Relaxed surfaces of Y2RuGa2Co (Pmc21)

Miller indices refer to the conventional cell with roughly a = 4.4 Å, b = 6.9 Å, c = 7.2 Å. A slab's termination, or an adsorbate's site, needn't be the most stable one. Unless it was free, the lattice is the bulk crystal's, which may come from another functional.

A (011) slab (8 Co, 16 Ga, 8 Ru and 16 Y atoms), relaxed in RPBE with the first 24 atoms held:
48
Lattice="8.9421 0 0 0 10.128 0 0 0 23.6152" pbc="T T F"
Co 2.236 7.722 9.689
Co 6.707 7.722 9.689
Ga 0 2.269 9.756
Ga 4.471 2.269 9.756
Co 2.236 3.303 10.336
Co 6.707 3.303 10.336
Y 2.236 0.276 10.696
Y 6.707 0.276 10.696
Ga 0 8.298 10.726
Ga 4.471 8.298 10.726
Y 0 5.165 10.901
Y 4.471 5.165 10.901
Ga 2.236 4.159 12.742
Ga 6.707 4.159 12.742
Y 2.236 7.348 12.714
Y 6.707 7.348 12.714
Y 0 2.078 12.888
Y 4.471 2.078 12.888
Ru 0 9.288 13.148
Ru 4.471 9.288 13.148
Ru 0 4.89 13.818
Ru 4.471 4.89 13.818
Ga 2.236 0.232 13.885
Ga 6.707 0.232 13.885
Y 2.236 2.392 7.727
Y 6.707 2.392 7.727
Ga 2.236 9.397 7.76
Ga 6.707 9.397 7.76
Y 0 7.211 7.887
Y 4.471 7.211 7.887
Ru 0 4.246 8.276
Ru 4.471 4.246 8.276
Ga 2.236 5.369 8.74
Ga 6.707 5.369 8.74
Ru 0 9.986 8.712
Ru 4.471 9.986 8.712
Co 2.236 2.65 14.756
Co 6.707 2.65 14.756
Ga 0 7.262 14.926
Ga 4.471 7.262 14.926
Co 2.236 8.299 15.143
Co 6.707 8.299 15.143
Ga 0 3.063 15.734
Ga 4.471 3.063 15.734
Y 2.236 5.302 15.661
Y 6.707 5.302 15.661
Y 0 10.072 15.84
Y 4.471 10.072 15.84

A (011) slab (8 Co, 16 Ga, 8 Ru and 16 Y atoms), relaxed in RPBE with the first 24 atoms held:
48
Lattice="8.9421 0 0 0 10.128 0 0 0 23.6152" pbc="T T F"
Y 0 10.072 6.525
Y 4.471 10.072 6.525
Ga 0 3.063 6.631
Ga 4.471 3.063 6.631
Y 2.236 5.302 6.705
Y 6.707 5.302 6.705
Co 2.236 8.299 7.222
Co 6.707 8.299 7.222
Ga 0 7.262 7.439
Ga 4.471 7.262 7.439
Co 2.236 2.65 7.609
Co 6.707 2.65 7.609
Ga 2.236 0.232 8.48
Ga 6.707 0.232 8.48
Ru 0 4.89 8.547
Ru 4.471 4.89 8.547
Ru 0 9.288 9.217
Ru 4.471 9.288 9.217
Y 0 2.078 9.477
Y 4.471 2.078 9.477
Ga 2.236 4.159 9.623
Ga 6.707 4.159 9.623
Y 2.236 7.348 9.651
Y 6.707 7.348 9.651
Y 0 5.182 11.554
Y 4.471 5.182 11.554
Y 2.236 0.263 11.652
Y 6.707 0.263 11.652
Ga 0 8.328 11.719
Ga 4.471 8.328 11.719
Co 2.236 3.246 12.076
Co 6.707 3.246 12.076
Ga 0 2.173 12.55
Ga 4.471 2.173 12.55
Co 2.236 7.67 12.835
Co 6.707 7.67 12.835
Ga 2.236 5.308 13.72
Ga 6.707 5.308 13.72
Ru 0 9.967 13.719
Ru 4.471 9.967 13.719
Ru 0 4.144 14.078
Ru 4.471 4.144 14.078
Y 2.236 2.317 14.641
Y 6.707 2.317 14.641
Y 0 7.163 14.558
Y 4.471 7.163 14.558
Ga 2.236 9.358 14.66
Ga 6.707 9.358 14.66

A (011) slab with N added as an adsorbate (8 Co, 16 Ga, 1 N, 8 Ru and 16 Y atoms), relaxed in RPBE with the first 24 atoms held:
49
Lattice="8.9421 0 0 0 10.128 0 0 0 23.6152" pbc="T T F"
Y 2.236 2.392 6.477
Y 6.707 2.392 6.477
Ga 2.236 9.397 6.51
Ga 6.707 9.397 6.51
Y 0 7.211 6.637
Y 4.471 7.211 6.637
Ru 0 4.246 7.026
Ru 4.471 4.246 7.026
Ga 2.236 5.369 7.49
Ga 6.707 5.369 7.49
Ru 0 9.986 7.462
Ru 4.471 9.986 7.462
Co 2.236 7.722 8.439
Co 6.707 7.722 8.439
Ga 0 2.269 8.506
Ga 4.471 2.269 8.506
Co 2.236 3.303 9.086
Co 6.707 3.303 9.086
Y 2.236 0.276 9.446
Y 6.707 0.276 9.446
Ga 0 8.298 9.476
Ga 4.471 8.298 9.476
Y 0 5.165 9.651
Y 4.471 5.165 9.651
Ga 6.707 4.17 11.547
Y 6.707 7.327 11.509
Y 2.236 7.396 11.536
Y 4.473 2.112 11.615
Y 8.94 2.112 11.615
Ga 2.236 4.232 11.567
Ru 4.514 9.309 11.977
Ru 8.899 9.309 11.977
Ga 2.236 0.242 12.406
Ga 6.707 0.356 12.57
Ru 4.486 4.927 12.747
Ru 8.927 4.927 12.747
Co 6.707 2.717 13.558
Ga 0.051 7.366 13.773
Ga 4.42 7.366 13.773
Co 6.707 8.393 13.845
Co 2.236 8.605 14.086
Co 2.236 2.04 14.179
Y 2.236 5.346 14.442
Ga 0.002 3.12 14.536
Ga 4.469 3.12 14.536
Y 6.707 5.415 14.511
Y 4.576 0.112 14.68
Y 8.837 0.112 14.68
N 2.236 0.273 14.657

A (011) slab with N added as an adsorbate (8 Co, 16 Ga, 1 N, 8 Ru and 16 Y atoms), relaxed in RPBE with the first 24 atoms held:
49
Lattice="8.9421 0 0 0 10.128 0 0 0 23.6152" pbc="T T F"
Y 0 10.072 6.525
Y 4.471 10.072 6.525
Ga 0 3.063 6.631
Ga 4.471 3.063 6.631
Y 2.236 5.302 6.705
Y 6.707 5.302 6.705
Co 2.236 8.299 7.222
Co 6.707 8.299 7.222
Ga 0 7.262 7.439
Ga 4.471 7.262 7.439
Co 2.236 2.65 7.609
Co 6.707 2.65 7.609
Ga 2.236 0.232 8.48
Ga 6.707 0.232 8.48
Ru 0 4.89 8.547
Ru 4.471 4.89 8.547
Ru 0 9.288 9.217
Ru 4.471 9.288 9.217
Y 0 2.078 9.477
Y 4.471 2.078 9.477
Ga 2.236 4.159 9.623
Ga 6.707 4.159 9.623
Y 2.236 7.348 9.651
Y 6.707 7.348 9.651
Y 4.471 5.187 11.548
Y 0 5.166 11.581
Y 2.232 0.234 11.664
Y 6.71 0.234 11.664
Ga 4.471 8.304 11.718
Ga 0 8.348 11.786
Co 2.242 3.226 12.075
Co 6.7 3.226 12.075
Ga 0 2.204 12.4
Ga 4.471 2.132 12.527
Co 2.21 7.661 12.845
Co 6.733 7.661 12.845
Ru 4.471 9.907 13.722
Ga 2.178 5.235 13.756
Ga 6.764 5.235 13.756
Ru 0 0.143 14.037
Ru 4.471 4.143 13.992
Ru 0 3.969 14.18
Y 0 7.125 14.561
Y 4.471 7.088 14.551
N 0 1.996 14.743
Y 2.347 2.199 14.706
Y 6.595 2.199 14.706
Ga 2.242 9.28 14.676
Ga 6.7 9.28 14.676

A (011) slab with N added as an adsorbate (8 Co, 16 Ga, 1 N, 8 Ru and 16 Y atoms), relaxed in RPBE with the first 24 atoms held:
49
Lattice="8.9421 0 0 0 10.128 0 0 0 23.6152" pbc="T T F"
Y 2.236 2.392 6.477
Y 6.707 2.392 6.477
Ga 2.236 9.397 6.51
Ga 6.707 9.397 6.51
Y 0 7.211 6.637
Y 4.471 7.211 6.637
Ru 0 4.246 7.026
Ru 4.471 4.246 7.026
Ga 2.236 5.369 7.49
Ga 6.707 5.369 7.49
Ru 0 9.986 7.462
Ru 4.471 9.986 7.462
Co 2.236 7.722 8.439
Co 6.707 7.722 8.439
Ga 0 2.269 8.506
Ga 4.471 2.269 8.506
Co 2.236 3.303 9.086
Co 6.707 3.303 9.086
Y 2.236 0.276 9.446
Y 6.707 0.276 9.446
Ga 0 8.298 9.476
Ga 4.471 8.298 9.476
Y 0 5.165 9.651
Y 4.471 5.165 9.651
Y 2.236 7.375 11.429
Ga 6.707 4.149 11.537
Ga 2.236 4.175 11.54
Y 6.707 7.304 11.488
Y 0.008 2.07 11.612
Y 4.463 2.07 11.612
Ru 4.492 9.302 11.981
Ru 8.921 9.302 11.981
Ga 2.236 0.283 12.621
Ga 6.707 0.334 12.653
Ru 4.496 4.861 12.723
Ru 8.917 4.861 12.723
Co 2.236 2.714 13.534
Co 6.707 2.689 13.553
Ga 0.007 7.289 13.655
Ga 4.465 7.289 13.655
Co 6.707 8.342 13.838
Co 2.236 8.265 13.998
Y 2.236 5.36 14.444
Ga 4.48 3.076 14.52
Ga 8.933 3.076 14.52
Y 6.707 5.362 14.463
Y 0.055 0.062 14.743
Y 4.416 0.062 14.743
N 2.236 9.843 14.883

A (011) slab (8 Co, 16 Ga, 8 Ru and 16 Y atoms), relaxed in RPBE with the first 24 atoms held:
48
Lattice="8.9421 0 0 0 10.128 0 0 0 23.6152" pbc="T T F"
Y 2.236 2.392 6.477
Y 6.707 2.392 6.477
Ga 2.236 9.397 6.51
Ga 6.707 9.397 6.51
Y 0 7.211 6.637
Y 4.471 7.211 6.637
Ru 0 4.246 7.026
Ru 4.471 4.246 7.026
Ga 2.236 5.369 7.49
Ga 6.707 5.369 7.49
Ru 0 9.986 7.462
Ru 4.471 9.986 7.462
Co 2.236 7.722 8.439
Co 6.707 7.722 8.439
Ga 0 2.269 8.506
Ga 4.471 2.269 8.506
Co 2.236 3.303 9.086
Co 6.707 3.303 9.086
Y 2.236 0.276 9.446
Y 6.707 0.276 9.446
Ga 0 8.298 9.476
Ga 4.471 8.298 9.476
Y 0 5.165 9.651
Y 4.471 5.165 9.651
Y 2.236 7.341 11.507
Y 6.707 7.335 11.508
Y 0.001 2.08 11.594
Y 4.47 2.08 11.594
Ga 2.236 4.159 11.561
Ga 6.707 4.156 11.562
Ru -0.001 9.307 11.97
Ru 4.472 9.307 11.97
Ga 2.236 0.314 12.585
Ga 6.707 0.317 12.585
Ru 4.472 4.88 12.762
Ru 8.941 4.88 12.762
Co 2.236 2.66 13.55
Co 6.707 2.658 13.553
Ga 0 7.285 13.738
Ga 4.471 7.285 13.738
Co 2.236 8.357 13.881
Co 6.707 8.357 13.875
Ga 0.001 3.039 14.534
Ga 4.47 3.039 14.534
Y 2.236 5.33 14.504
Y 6.707 5.331 14.502
Y 0.001 10.111 14.591
Y 4.47 10.111 14.591
